Relaxed surfaces of N26Ti24Ta (P3m1)

Miller indices refer to the conventional cell with roughly a = 3.0 Å, c = 62.6 Å. A slab's termination, or an adsorbate's site, needn't be the most stable one. Unless it was free, the lattice is the bulk crystal's, which may come from another functional.

A (0001) slab (26 N, 1 Ta and 24 Ti atoms), relaxed in r2SCAN with the first 43 atoms held:
51
Lattice="2.9955 0 0 -1.4977 2.5942 0 0 0 76.0112" pbc="T T F"
N 0 1.729 12.245
Ti 1.498 0.865 13.463
N 0 0 14.679
Ti 0 1.729 15.895
N 1.498 0.865 17.124
Ti 0 0 18.347
N 0 1.729 19.565
Ti 1.498 0.865 20.784
N 0 0 22.007
Ti 0 1.729 23.232
N 1.498 0.865 24.45
Ti 0 0 25.668
N 0 1.729 26.893
Ti 1.498 0.865 28.115
N 0 0 29.335
Ti 0 1.729 30.557
N 1.498 0.865 31.778
Ti 0 0 32.998
N 0 1.729 34.22
Ti 1.498 0.865 35.442
N 0 0 36.663
Ti 0 1.729 37.882
N 1.498 0.865 39.105
Ti 0 0 40.328
N 0 1.729 41.547
Ti 1.498 0.865 42.767
N 0 0 43.991
Ti 0 1.729 45.212
N 1.498 0.865 46.432
Ti 0 0 47.655
N 0 1.729 48.876
Ti 1.498 0.865 50.096
N 0 0 51.318
Ti 0 1.729 52.538
N 1.498 0.865 53.762
Ti 0 0 54.985
N 0 1.729 56.202
Ti 1.498 0.865 57.42
N 0 0 58.648
Ti 0 1.729 59.875
N 1.498 0.865 61.084
Ti 0 0 62.297
N 0 1.729 63.55
N 0 0 7.59
Ti 0 1.729 8.343
N 1.498 0.865 9.886
Ti 0 0 11.007
Ti 1.498 0.865 64.769
N 0 0 65.937
Ta 0 1.729 67.437
N 0 0 68.454
